Relaxed structures from a DFT study of an O vacancy holding one H in amorphous InGaZnO4 of low density (4.75 g/cm³)

They can include metastable forms and reference structures, such as a clean host or a free molecule. Learned potentials proposed many of the starting structures, and made any amorphous part.

A periodic cell (Ga24HIn24O95Zn24, charge +1), relaxed in r2SCAN:
168
Lattice="13.8357 0 0 0 13.8357 0 0 0 13.8357" pbc="T T T"
O 8.611 8.579 0.136
O 7.093 5.451 0.184
O 5.31 11.398 0.231
O 13.306 10.235 0.266
In 2.825 7.31 0.352
O 11.775 7.901 0.59
O 3.028 9.462 0.63
Zn 1.396 10.547 0.565
O 10.237 11.283 0.621
O 0.821 7.461 0.759
Zn 8.714 4.625 0.899
Ga 8.674 10.293 0.945
O 9.81 6.125 1.293
Zn 5.917 6.344 1.253
In 11.542 9.839 1.322
O 8.805 2.828 1.518
Zn 8.061 13.362 1.602
O 13.292 5.38 1.829
O 4.155 6.672 1.818
O 7.617 11.395 1.949
Zn 11.608 6.279 1.99
Zn 8.719 7.605 1.997
Ga 5.798 11.754 1.957
O 6.103 13.562 2.13
O 9.646 9.307 2.45
O 1.275 10.886 2.543
Zn 0.634 6.713 2.602
O 7.053 7.024 2.646
O 8.814 0.377 3.19
Ga 8.511 2.229 3.168
O 12.093 10.485 3.236
O 4.63 11.265 3.242
O 4.116 4.051 3.278
O 6.688 2.245 3.443
Ga 3.826 5.811 3.439
Ga 13.817 10.038 3.534
Ga 2.836 11.023 3.498
Ga 6.011 0.526 3.736
O 11.199 6.815 3.833
O 0.155 8.208 3.756
O 2.123 6.295 4.053
Ga 5.195 3.04 4.245
O 3.121 9.402 4.344
In 10.338 10.062 4.312
O 4.492 1.281 4.418
Ga 6.598 7.037 4.402
O 9.177 3.054 4.723
O 2.412 12.306 4.81
Ga 8.664 13.284 4.772
O 4.974 6.278 4.852
Zn 9.675 6.909 4.875
Zn 12.646 7.214 4.921
O 6.391 8.765 4.888
Zn 4.869 9.925 4.887
O 8.877 11.477 4.904
O 8.033 6.001 5.117
O 6.884 13.603 5.232
Zn 3.316 0.096 5.343
In 1.738 8.286 5.343
O 0.366 10.219 5.393
O 9.267 8.728 5.547
O 1.73 1.272 5.618
O 12.503 2.21 5.628
Ga 8.042 4.221 5.616
O 13.376 13.099 5.648
O 6.233 3.784 5.68
O 10.037 0.183 5.758
Zn 10.503 2.087 5.796
Zn 1.73 5.44 5.752
H 3.582 3.472 5.871
In 7.606 10.072 5.877
Ga 0.993 11.909 5.872
Ga 13.823 1.018 6.043
O 0.328 6.799 6.152
O 11.266 10.693 6.182
O 5.807 11.052 6.206
In 11.427 12.678 6.357
Zn 13 3.827 6.516
O 11.711 8.032 6.531
Ga 2.447 2.638 6.591
In 5.074 5.176 6.741
Ga 5.986 12.793 6.708
O 1.074 3.941 6.849
Zn 12.808 9.701 6.756
O 11.686 5.103 6.93
O 4.396 13.625 6.994
O 3.087 5.723 7.24
O 2.568 8.86 7.189
O 8.641 4.237 7.386
In 10.017 8.779 7.614
O 5.654 6.942 7.728
O 1.161 11.745 7.667
O 10.581 2.472 7.767
In 12.797 6.792 7.838
O 8.001 9.674 7.943
O 13.805 1.132 7.951
Ga 10.451 4.293 8.059
Zn 11.958 1.404 8.242
O 2.95 1.963 8.2
O 7.164 12.801 8.151
O 8.973 7.116 8.325
In 3.729 7.589 8.27
O 11.729 13.29 8.336
O 13.53 9.014 8.417
Zn 1.475 9.928 8.411
O 5.373 3.851 8.453
In 1.755 5.026 8.821
In 7.383 3.574 8.872
In 7.08 7.904 8.871
In 0.24 13.136 8.925
In 3.618 13.756 8.899
O 10.842 10.096 9.093
Zn 7.923 11.149 9.141
O 13.633 5.391 9.151
Ga 4.034 2.925 9.328
O 3.846 11.626 9.291
O 11.643 7.433 9.548
Ga 7.735 13.725 9.623
O 2.413 6.833 9.707
O 7.507 1.707 9.765
O 10.709 4.783 9.785
O 4.972 8.517 9.859
Ga 12.305 9.167 9.851
In 11.104 12.028 9.873
Ga 4.9 10.391 10.073
O 13.238 11.707 10.137
O 9.058 12.523 10.124
O 1.945 13.431 10.083
O 4.623 1.419 10.209
O 2.887 4.02 10.233
O 7.735 4.975 10.295
In 9.365 6.395 10.252
O 1.836 9.645 10.308
O 6.644 10.686 10.497
In 12.449 5.925 10.824
O 7.771 7.782 10.84
Ga 1.726 7.939 11.007
In 2.348 11.582 11.008
Ga 6.167 1.49 11.187
O 6.62 13.546 11.182
Ga 4.958 7.568 11.562
O 12.444 9.462 11.623
O 5.11 5.755 11.68
Zn 3.278 5.073 11.793
O 0.228 7.14 11.805
O 4.245 10.894 11.798
O 11.383 12.526 11.9
O 10.522 6.378 11.979
In 6.958 4.658 12.17
O 3.198 7.863 12.169
Zn 7.622 8.993 12.308
In 13.119 11.354 12.261
In 6.311 11.855 12.276
O 6.565 2.599 12.516
O 12.623 4.632 12.477
Zn 10.735 4.428 12.558
O 9.052 3.772 12.84
O 1.291 11.658 12.761
In 9.597 12.446 12.822
O 5.694 8.666 12.867
O 8.078 10.952 12.891
Zn 13.241 8.382 13.178
O 2.275 5.348 13.348
Ga 4.391 9.914 13.397
Zn 10.118 7.369 13.527
Zn 8.338 2.071 13.558
O 8.52 0.14 13.676
In 0.234 5.514 13.705

A periodic cell (Ga24HIn24O95Zn24, charge +1), relaxed in HSE06:
168
Lattice="13.8357 0 0 0 13.8357 0 0 0 13.8357" pbc="T T T"
O 8.617 8.587 0.129
O 7.071 5.404 0.197
O 13.299 10.247 0.246
O 5.321 11.404 0.208
In 2.815 7.305 0.342
O 11.778 7.914 0.595
O 3.011 9.46 0.583
Zn 1.39 10.581 0.557
O 10.241 11.278 0.653
O 0.826 7.427 0.762
Zn 8.721 4.619 0.895
Ga 8.678 10.287 0.953
O 9.81 6.127 1.287
Zn 5.907 6.301 1.281
In 11.55 9.838 1.319
O 8.823 2.828 1.538
Zn 8.059 13.358 1.623
O 13.289 5.367 1.833
O 4.134 6.662 1.81
O 7.603 11.388 1.931
Ga 5.788 11.759 1.939
Zn 11.597 6.256 2.016
Zn 8.705 7.603 1.979
O 6.098 13.557 2.144
O 9.64 9.306 2.455
O 1.267 10.879 2.543
Zn 0.641 6.701 2.609
O 7.052 7.004 2.652
O 8.806 0.38 3.209
Ga 8.515 2.232 3.18
O 12.089 10.453 3.23
O 4.611 11.234 3.197
O 4.142 4.064 3.26
O 6.692 2.251 3.449
Ga 3.82 5.813 3.442
Ga 13.815 10.03 3.537
Ga 2.822 11.03 3.503
Ga 6.016 0.538 3.74
O 0.157 8.204 3.766
O 11.202 6.762 3.865
O 2.127 6.292 4.069
Ga 5.198 3.047 4.241
In 10.323 10.081 4.303
O 4.497 1.291 4.416
Ga 6.603 7.021 4.407
O 3.106 9.421 4.364
O 9.169 3.055 4.736
Zn 4.887 9.916 4.839
O 2.393 12.322 4.794
Ga 8.658 13.283 4.786
O 4.977 6.269 4.855
Zn 9.685 6.913 4.915
Zn 12.645 7.223 4.933
O 6.404 8.75 4.885
O 8.858 11.474 4.897
O 8.037 5.995 5.129
O 6.88 13.61 5.235
Zn 3.297 0.119 5.334
In 1.732 8.297 5.349
O 0.361 10.225 5.388
O 1.718 1.294 5.623
O 12.511 2.219 5.606
Ga 8.04 4.218 5.634
O 9.281 8.744 5.555
O 13.373 13.108 5.643
O 6.227 3.797 5.681
O 10.039 0.173 5.761
Zn 10.513 2.081 5.791
Zn 1.735 5.452 5.778
H 3.558 3.495 5.857
In 7.604 10.061 5.872
Ga 0.983 11.914 5.863
Ga 13.815 1.025 6.04
O 11.276 10.716 6.144
O 0.335 6.816 6.166
O 5.82 11.056 6.165
In 11.436 12.685 6.353
Zn 12.993 3.827 6.511
Ga 2.431 2.654 6.6
O 11.706 8.035 6.551
In 5.076 5.178 6.75
Ga 5.968 12.788 6.693
Zn 12.793 9.711 6.758
O 1.068 3.951 6.874
O 11.695 5.112 6.958
O 4.372 13.601 6.985
O 2.57 8.842 7.193
O 3.099 5.713 7.262
O 8.642 4.223 7.405
In 10.01 8.774 7.621
O 5.655 6.936 7.746
O 1.143 11.745 7.655
O 10.618 2.488 7.757
In 12.804 6.799 7.844
O 13.786 1.113 7.947
O 7.989 9.663 7.933
Ga 10.459 4.294 8.072
O 7.118 12.809 8.15
O 2.972 1.963 8.188
Zn 11.936 1.37 8.284
O 8.978 7.123 8.343
In 3.734 7.587 8.268
O 11.708 13.274 8.329
O 13.528 9.03 8.416
Zn 1.479 9.926 8.409
O 5.385 3.85 8.458
In 1.76 5.041 8.841
In 7.383 3.581 8.889
In 7.086 7.902 8.869
In 0.255 13.138 8.92
In 3.63 13.755 8.894
O 10.851 10.097 9.07
Zn 7.895 11.156 9.116
O 13.65 5.42 9.164
Ga 4.041 2.923 9.323
O 3.858 11.637 9.303
O 11.661 7.431 9.55
Ga 7.735 13.729 9.603
O 2.412 6.853 9.694
O 7.5 1.706 9.751
O 10.707 4.784 9.798
Ga 12.302 9.166 9.841
O 4.965 8.517 9.861
In 11.094 12.023 9.868
O 9.061 12.526 10.04
Ga 4.892 10.387 10.083
O 13.22 11.758 10.14
O 1.958 13.426 10.065
O 4.63 1.415 10.201
O 2.898 4.022 10.226
O 7.742 4.956 10.324
In 9.359 6.384 10.261
O 1.842 9.665 10.316
O 6.636 10.687 10.495
In 12.467 5.946 10.83
O 7.78 7.787 10.824
Ga 1.73 7.952 10.999
In 2.356 11.597 11.013
Ga 6.172 1.477 11.18
O 6.647 13.544 11.185
Ga 4.949 7.56 11.558
O 12.444 9.488 11.604
O 5.116 5.75 11.695
Zn 3.291 5.042 11.817
O 0.23 7.171 11.797
O 4.241 10.904 11.797
O 11.36 12.507 11.897
O 10.527 6.379 11.97
In 6.95 4.636 12.184
O 3.194 7.83 12.165
In 13.118 11.365 12.245
Zn 7.622 8.991 12.304
In 6.332 11.85 12.263
O 6.569 2.586 12.506
Zn 10.745 4.417 12.507
O 12.644 4.647 12.465
O 1.277 11.689 12.744
O 9.068 3.761 12.846
O 5.686 8.677 12.843
O 8.099 10.971 12.885
In 9.622 12.449 12.878
Zn 13.235 8.391 13.17
O 2.263 5.331 13.355
Ga 4.393 9.923 13.388
Zn 10.135 7.362 13.532
Zn 8.363 2.069 13.574
O 8.555 0.14 13.705
In 0.237 5.486 13.727

A periodic cell (Ga24HIn24O95Zn24, net moment 1 μB), relaxed in r2SCAN:
168
Lattice="13.8357 0 0 0 13.8357 0 0 0 13.8357" pbc="T T T"
O 7.101 5.436 0.132
O 8.602 8.65 0.139
O 5.317 11.522 0.226
O 13.267 10.232 0.26
In 2.887 7.264 0.364
O 11.761 7.912 0.577
Zn 1.388 10.419 0.555
O 0.874 7.533 0.726
O 3.107 9.423 0.67
O 10.235 11.326 0.676
Zn 8.743 4.642 0.86
Ga 8.633 10.373 0.959
Zn 5.932 6.193 1.306
O 9.764 6.186 1.299
In 11.503 9.834 1.33
O 8.815 2.866 1.534
Zn 8.053 13.516 1.678
O 13.301 5.453 1.799
O 4.107 6.272 1.81
O 7.589 11.521 1.936
Zn 11.582 6.291 1.973
Zn 8.64 7.653 1.975
Ga 5.777 11.962 1.973
O 6.116 13.753 2.224
O 9.58 9.357 2.466
O 1.23 10.857 2.506
Zn 0.625 6.82 2.563
O 6.965 7.093 2.643
O 8.867 0.489 3.238
Ga 8.478 2.358 3.233
O 12.039 10.559 3.22
O 4.592 11.261 3.15
Ga 2.805 11.015 3.434
Ga 3.662 5.667 3.501
Ga 13.751 10.062 3.524
O 6.725 2.561 3.632
Ga 5.934 0.968 3.743
Ga 2.751 2.298 3.673
O 0.032 8.244 3.736
O 11.174 6.769 3.821
O 2.114 6.574 3.993
O 4.136 1.128 4.105
O 2.848 4.084 4.115
O 3.075 9.446 4.348
In 10.264 10.188 4.299
Ga 6.543 6.926 4.413
O 5.045 5.871 4.728
O 2.333 12.296 4.742
O 9.303 3.147 4.763
Zn 9.633 6.958 4.813
Zn 4.85 9.919 4.808
Ga 8.57 13.388 4.789
Zn 12.618 7.167 4.91
O 8.768 11.555 4.924
O 6.266 8.626 5.016
O 8.037 5.989 5.093
O 6.783 13.789 5.2
In 1.699 8.265 5.319
O 1.825 1.443 5.424
O 0.318 10.208 5.38
Zn 3.366 13.758 5.373
O 9.249 8.778 5.518
O 12.576 2.223 5.575
Zn 1.782 5.296 5.572
O 13.404 13.124 5.563
O 9.98 0.227 5.819
Zn 10.547 2.122 5.834
Ga 8.205 4.263 5.769
Ga 0.959 11.874 5.846
Ga 0.072 1.034 5.918
In 7.541 10.031 5.851
O 0.331 6.695 6.077
O 11.25 10.772 6.139
O 5.79 11.11 6.063
H 3.88 3.192 6.252
In 11.433 12.756 6.321
O 6.631 3.728 6.523
Zn 13.089 3.816 6.516
O 11.695 8.039 6.513
Ga 5.984 12.84 6.615
Zn 12.745 9.721 6.73
Ga 2.528 2.575 6.767
In 5.017 4.966 6.761
O 1.157 3.871 6.903
O 11.816 5.079 7.016
O 4.37 13.618 6.994
O 3.069 5.725 7.143
O 2.561 8.801 7.168
O 8.932 4.337 7.502
In 9.992 8.779 7.602
O 1.217 11.717 7.627
O 5.66 6.842 7.686
O 0.166 1.055 7.815
O 10.783 2.444 7.816
In 12.857 6.82 7.805
O 7.944 9.658 7.919
O 7.075 12.803 8.107
Zn 12.186 1.398 8.19
Ga 10.628 4.25 8.186
In 3.77 7.537 8.211
O 11.876 13.286 8.305
O 2.865 1.807 8.367
O 8.971 7.145 8.355
O 13.533 9.043 8.369
Zn 1.501 9.89 8.376
In 7.255 3.647 8.619
O 5.151 3.926 8.752
In 1.801 5.03 8.778
In 7.049 7.85 8.853
In 0.292 13.076 8.897
O 10.857 10.114 9.041
In 3.662 13.686 8.958
Zn 7.894 11.176 9.072
O 13.717 5.496 9.169
O 3.881 11.577 9.281
Ga 3.907 2.841 9.512
O 11.661 7.447 9.502
Ga 7.76 13.788 9.497
O 7.438 1.756 9.602
O 2.538 6.778 9.737
O 5.001 8.509 9.838
Ga 12.308 9.179 9.813
In 11.115 12.05 9.829
O 10.819 4.76 9.926
O 9.094 12.57 9.884
Ga 4.949 10.371 10.09
O 13.235 11.682 10.13
O 1.952 13.343 10.112
O 7.735 4.926 10.195
In 9.339 6.343 10.24
O 4.584 1.328 10.329
O 2.687 3.942 10.322
O 1.855 9.598 10.274
O 6.687 10.709 10.508
In 12.487 5.989 10.812
O 7.695 7.736 10.859
Ga 1.79 7.904 11
In 2.364 11.505 11.018
Ga 6.235 1.52 11.111
O 6.763 13.587 11.145
Ga 5.016 7.586 11.569
O 12.428 9.449 11.595
Zn 3.266 5.126 11.727
O 5.112 5.77 11.695
O 0.266 7.166 11.805
O 4.273 10.895 11.805
O 11.361 12.51 11.877
O 10.501 6.442 11.96
In 6.973 4.663 12.088
O 3.243 7.859 12.182
In 13.109 11.332 12.248
Zn 7.643 9.03 12.279
In 6.349 11.926 12.26
Zn 10.743 4.447 12.414
O 6.597 2.608 12.473
O 12.637 4.688 12.46
O 9.073 3.803 12.806
O 1.296 11.552 12.762
O 5.725 8.719 12.869
O 8.108 11.015 12.887
In 9.632 12.512 12.908
Zn 13.224 8.394 13.158
O 2.281 5.355 13.329
Ga 4.451 9.972 13.443
Zn 10.084 7.393 13.521
Zn 8.339 2.127 13.57
O 8.537 0.199 13.717
In 0.246 5.564 13.68

A periodic cell (Ga24HIn24O95Zn24, net moment 1 μB), relaxed in HSE06:
168
Lattice="13.8357 0 0 0 13.8357 0 0 0 13.8357" pbc="T T T"
O 7.086 5.396 0.137
O 8.608 8.655 0.132
O 13.264 10.242 0.243
O 5.326 11.516 0.204
In 2.869 7.249 0.354
Zn 1.385 10.469 0.55
O 11.763 7.924 0.582
O 3.082 9.413 0.619
O 0.871 7.487 0.727
O 10.238 11.317 0.691
Zn 8.754 4.636 0.848
Ga 8.637 10.367 0.962
Zn 5.93 6.165 1.32
O 9.766 6.186 1.296
In 11.51 9.835 1.322
O 8.83 2.869 1.551
Zn 8.05 13.509 1.692
O 13.296 5.435 1.808
O 4.095 6.273 1.805
O 7.577 11.511 1.919
Zn 11.572 6.268 2
Zn 8.633 7.653 1.958
Ga 5.769 11.956 1.954
O 6.109 13.74 2.224
O 9.577 9.358 2.469
O 1.23 10.859 2.511
Zn 0.625 6.808 2.57
O 6.971 7.07 2.644
O 4.578 11.242 3.114
Ga 8.475 2.361 3.241
O 12.038 10.529 3.21
O 8.857 0.491 3.251
Ga 2.796 11.026 3.448
Ga 3.666 5.673 3.504
Ga 13.753 10.057 3.524
O 6.719 2.548 3.617
Ga 5.926 0.962 3.735
Ga 2.754 2.309 3.651
O 0.043 8.243 3.742
O 11.18 6.73 3.853
O 2.125 6.579 4.015
O 4.126 1.129 4.086
O 2.853 4.088 4.094
In 10.257 10.205 4.288
Ga 6.554 6.919 4.412
O 3.071 9.464 4.364
O 5.05 5.876 4.732
O 2.322 12.307 4.744
O 9.289 3.147 4.777
Zn 4.872 9.915 4.767
Ga 8.566 13.39 4.798
Zn 9.651 6.971 4.853
Zn 12.623 7.183 4.923
O 8.762 11.555 4.917
O 6.291 8.629 4.991
O 8.049 5.995 5.105
O 6.777 13.789 5.199
In 1.704 8.273 5.32
O 1.817 1.454 5.437
O 0.314 10.215 5.373
Zn 3.348 13.782 5.372
O 9.266 8.799 5.529
O 12.586 2.235 5.566
Zn 1.796 5.31 5.592
O 13.4 13.138 5.571
O 9.986 0.221 5.815
Zn 10.56 2.12 5.825
Ga 8.217 4.275 5.79
In 7.546 10.029 5.847
Ga 0.947 11.88 5.842
Ga 0.068 1.045 5.933
O 5.807 11.111 6.037
O 0.34 6.717 6.092
O 11.264 10.795 6.102
H 3.878 3.206 6.234
In 11.438 12.764 6.317
O 6.643 3.755 6.543
Zn 13.085 3.819 6.523
O 11.69 8.042 6.534
Ga 5.972 12.836 6.606
Zn 12.736 9.729 6.73
Ga 2.525 2.593 6.765
In 5.03 4.978 6.775
O 1.159 3.885 6.915
O 11.825 5.088 7.048
O 4.354 13.597 6.99
O 3.088 5.714 7.162
O 2.563 8.796 7.166
O 8.937 4.338 7.526
In 9.988 8.777 7.611
O 1.19 11.715 7.621
O 5.659 6.858 7.7
O 0.139 1.047 7.828
O 10.811 2.463 7.807
In 12.867 6.827 7.811
O 7.936 9.652 7.91
O 7.047 12.812 8.106
Zn 12.154 1.363 8.241
Ga 10.635 4.254 8.204
In 3.771 7.541 8.203
O 11.854 13.268 8.301
O 2.883 1.813 8.354
O 8.975 7.161 8.382
O 13.53 9.055 8.369
Zn 1.504 9.887 8.378
In 7.262 3.644 8.634
O 5.168 3.915 8.749
In 1.806 5.045 8.792
In 7.051 7.859 8.854
In 0.298 13.077 8.895
O 10.864 10.113 9.026
In 3.666 13.689 8.953
Zn 7.865 11.182 9.056
O 13.728 5.508 9.173
O 3.888 11.592 9.297
Ga 3.915 2.841 9.503
O 11.686 7.442 9.508
Ga 7.758 13.786 9.487
O 7.437 1.75 9.6
O 2.514 6.815 9.7
O 4.99 8.509 9.842
Ga 12.307 9.177 9.807
In 11.104 12.043 9.828
O 9.096 12.572 9.824
O 10.819 4.755 9.949
Ga 4.932 10.367 10.101
O 13.217 11.733 10.139
O 1.958 13.341 10.094
O 7.744 4.903 10.221
O 4.59 1.325 10.317
O 2.708 3.955 10.312
In 9.322 6.335 10.251
O 1.858 9.621 10.287
O 6.671 10.711 10.505
In 12.508 6.001 10.813
O 7.688 7.736 10.846
Ga 1.789 7.916 10.99
In 2.366 11.525 11.026
Ga 6.236 1.504 11.109
O 6.775 13.579 11.146
Ga 5.005 7.568 11.561
O 12.434 9.474 11.578
O 5.116 5.754 11.704
Zn 3.277 5.085 11.771
O 0.267 7.19 11.796
O 4.26 10.897 11.806
O 10.494 6.442 11.947
O 11.338 12.496 11.876
In 6.967 4.634 12.1
O 3.234 7.803 12.174
In 13.104 11.345 12.237
In 6.363 11.916 12.249
Zn 10.741 4.425 12.318
Zn 7.633 9.016 12.285
O 12.651 4.697 12.444
O 6.595 2.59 12.468
O 9.085 3.786 12.807
O 1.278 11.597 12.751
O 5.708 8.714 12.851
O 8.121 11.028 12.882
In 9.646 12.511 12.944
Zn 13.22 8.4 13.151
O 2.264 5.324 13.352
Ga 4.448 9.971 13.433
Zn 10.102 7.378 13.526
Zn 8.365 2.121 13.585
O 8.57 0.196 13.739
In 0.238 5.528 13.701

A periodic cell (Ga24HIn24O95Zn24, charge -1), relaxed in r2SCAN:
168
Lattice="13.8357 0 0 0 13.8357 0 0 0 13.8357" pbc="T T T"
O 7.071 5.418 0.192
O 8.629 8.551 0.163
O 5.288 11.381 0.247
In 2.841 7.29 0.345
O 13.3 10.271 0.282
O 11.78 7.921 0.592
Zn 1.397 10.523 0.598
O 10.24 11.264 0.634
O 3.034 9.454 0.674
O 0.837 7.48 0.761
Zn 8.713 4.611 0.891
Ga 8.695 10.248 0.989
O 9.857 6.082 1.278
Zn 5.935 6.332 1.303
In 11.561 9.846 1.375
O 8.777 2.803 1.521
Zn 8.034 13.331 1.59
O 13.279 5.389 1.769
O 4.152 6.637 1.823
O 7.612 11.369 1.938
Ga 5.789 11.701 1.977
Zn 11.624 6.328 2.067
Zn 8.836 7.548 2.113
O 6.079 13.515 2.142
O 9.663 9.298 2.476
Zn 0.666 6.68 2.591
O 1.303 10.843 2.578
O 7.13 6.959 2.651
O 8.796 0.328 3.184
Ga 8.477 2.184 3.166
O 4.142 4.027 3.235
O 12.129 10.397 3.303
O 4.654 11.164 3.267
O 6.664 2.204 3.471
Ga 3.822 5.777 3.467
Ga 0.036 9.986 3.603
Ga 2.859 10.938 3.554
Ga 6.007 0.48 3.753
O 0.238 8.17 3.783
O 11.122 6.994 3.852
O 2.109 6.244 4.051
Ga 5.147 3.003 4.274
O 4.479 1.231 4.404
Ga 6.706 6.976 4.419
O 3.136 9.325 4.419
In 10.399 9.869 4.405
O 9.145 3.019 4.704
Zn 12.993 3.744 4.676
Ga 8.672 13.173 4.744
O 5.032 6.266 4.814
O 2.442 12.28 4.802
Zn 12.678 7.237 4.866
O 6.461 8.716 4.858
Zn 4.906 9.818 4.916
O 8.9 11.368 4.86
O 8.113 5.943 5.135
O 6.887 13.502 5.213
O 12.416 2.025 5.283
Zn 0.961 5.119 5.307
Zn 3.304 0.082 5.367
Zn 9.94 6.648 5.397
In 1.853 8.069 5.437
O 0.41 10.23 5.433
O 1.746 1.307 5.545
Ga 7.988 4.173 5.602
O 6.183 3.768 5.688
O 9.289 8.629 5.679
O 13.415 13.113 5.668
O 9.98 0.126 5.774
Zn 10.474 2.032 5.75
H 3.716 3.397 5.875
In 7.656 9.999 5.903
Ga 1.021 11.92 5.882
Ga 13.833 1.079 5.972
O 0.29 6.788 6.185
O 11.276 10.728 6.222
O 5.841 10.957 6.246
In 11.463 12.713 6.362
O 11.751 8.136 6.518
Ga 2.477 2.665 6.56
In 5.006 5.201 6.72
O 11.062 5.485 6.671
Ga 6.003 12.71 6.707
Zn 12.857 9.746 6.768
O 1.193 3.926 6.876
O 4.42 13.546 6.973
O 3.116 5.888 7.224
O 2.611 8.866 7.248
O 8.507 4.144 7.393
O 10.643 2.568 7.645
In 12.589 6.635 7.705
O 5.686 6.944 7.747
In 10.063 8.804 7.718
O 1.277 11.852 7.677
O 0.001 1.189 7.871
Ga 10.332 4.365 7.928
O 8.026 9.69 7.999
O 2.995 1.854 8.125
Zn 12.034 1.557 8.165
O 7.163 12.784 8.172
In 3.744 7.57 8.345
O 11.745 13.399 8.338
O 8.957 7.141 8.376
Zn 1.532 9.999 8.397
O 5.269 3.862 8.467
O 13.567 9.224 8.452
In 1.694 5.081 8.598
In 7.253 3.552 8.876
In 7.072 7.935 8.887
In 0.262 13.215 8.894
In 3.619 13.731 8.868
O 13.581 5.468 9.084
O 10.828 10.181 9.165
Zn 7.963 11.16 9.184
Ga 3.924 2.903 9.31
O 3.843 11.625 9.298
O 11.644 7.523 9.469
O 10.702 4.841 9.657
Ga 7.694 13.718 9.652
O 7.452 1.694 9.781
O 2.465 6.74 9.849
Ga 12.342 9.233 9.832
O 4.981 8.536 9.886
In 11.131 12.131 9.878
O 2.723 4.003 10.102
Ga 4.9 10.405 10.088
O 1.957 13.458 10.096
O 4.569 1.434 10.234
O 13.259 11.842 10.172
O 9.057 12.565 10.171
O 7.7 4.901 10.328
In 9.291 6.334 10.266
O 1.874 9.66 10.31
O 6.645 10.7 10.51
In 12.423 5.99 10.754
O 7.693 7.727 10.888
Ga 1.736 7.967 11.023
In 2.336 11.604 11.013
Ga 6.112 1.486 11.2
O 6.566 13.538 11.203
Zn 3.134 5.22 11.53
Ga 4.98 7.584 11.582
O 12.467 9.519 11.614
O 5.05 5.768 11.652
O 0.203 7.197 11.795
O 4.241 10.91 11.809
O 10.511 6.398 11.947
O 11.382 12.569 11.933
In 6.863 4.653 12.181
O 3.222 7.97 12.195
In 13.125 11.401 12.278
In 6.308 11.837 12.306
O 12.619 4.679 12.406
Zn 7.635 8.957 12.352
O 6.555 2.581 12.533
Zn 10.748 4.451 12.565
O 9.079 3.762 12.849
O 1.305 11.659 12.788
In 9.585 12.413 12.827
O 5.704 8.675 12.898
O 8.077 10.925 12.901
O 2.249 5.414 13.208
Zn 13.224 8.431 13.17
Ga 4.36 9.899 13.393
Zn 8.339 2.063 13.548
Zn 10.13 7.354 13.539
In 0.22 5.581 13.64
O 8.507 0.123 13.671
